Relaxed structures from a DFT study of the gas-phase ligand exchange Ir(acac)(CO)2 + SiH2Cl2 → IrCl(CO)2 + SiH2ClOC(CH3)(CHC(CH3)(O)); acac: acetylacetonate

They can include metastable forms and fragments. Learned potentials proposed many of the starting structures.

The products' complex (7 C, 2 Cl, 9 H, 1 Ir, 4 O and 1 Si atoms, singlet), relaxed in ωB97X-D3(BJ):
24
pbc="F F F"
Ir -0.509 0.199 3.217
C -0.754 -0.685 -3.906
H -0.598 0.273 -4.417
H -0.213 -1.486 -4.433
H -1.824 -0.944 -3.927
C -0.303 -0.647 -2.479
O -0.352 -1.759 -1.846
C 0.177 0.532 -1.882
H 0.191 1.461 -2.448
C 0.761 0.489 -0.624
C 1.459 1.649 -0.004
H 0.909 1.908 0.915
H 1.503 2.513 -0.677
H 2.474 1.342 0.294
O 0.781 -0.597 0.103
C 0.532 -0.304 4.663
O 1.184 -0.617 5.551
C -0.775 1.874 3.924
O -0.951 2.921 4.351
Cl -1.794 0.825 1.348
Si -0.303 -1.917 -0.029
H 0.369 -3.22 -0.07
H -1.757 -1.79 0.073
Cl -0.207 -2.023 2.303

An intermediate (7 C, 2 Cl, 9 H, 1 Ir, 4 O and 1 Si atoms, singlet), relaxed in ωB97X-D3(BJ):
24
pbc="F F F"
Ir 0.356 0.852 -2.012
C 0.028 -3.327 -0.738
H -0.994 -3.567 -1.071
H 0.708 -3.583 -1.564
H 0.271 -3.928 0.147
C 0.104 -1.843 -0.474
O -0.109 -1.115 -1.485
C 0.376 -1.4 0.849
H 0.659 -2.159 1.578
C 0.169 -0.109 1.313
C 0.345 0.231 2.766
H 1.024 1.094 2.854
H -0.626 0.535 3.188
H 0.741 -0.612 3.345
O -0.198 0.845 0.522
C 1.936 0.266 -2.742
O 2.907 -0.119 -3.21
C 0.711 2.546 -2.635
O 0.922 3.603 -3.018
Cl -1.909 1.577 -1.412
Si -1.556 2.159 0.664
H -0.508 3.182 0.814
H -2.163 1.343 1.732
Cl -3.196 3.53 0.59
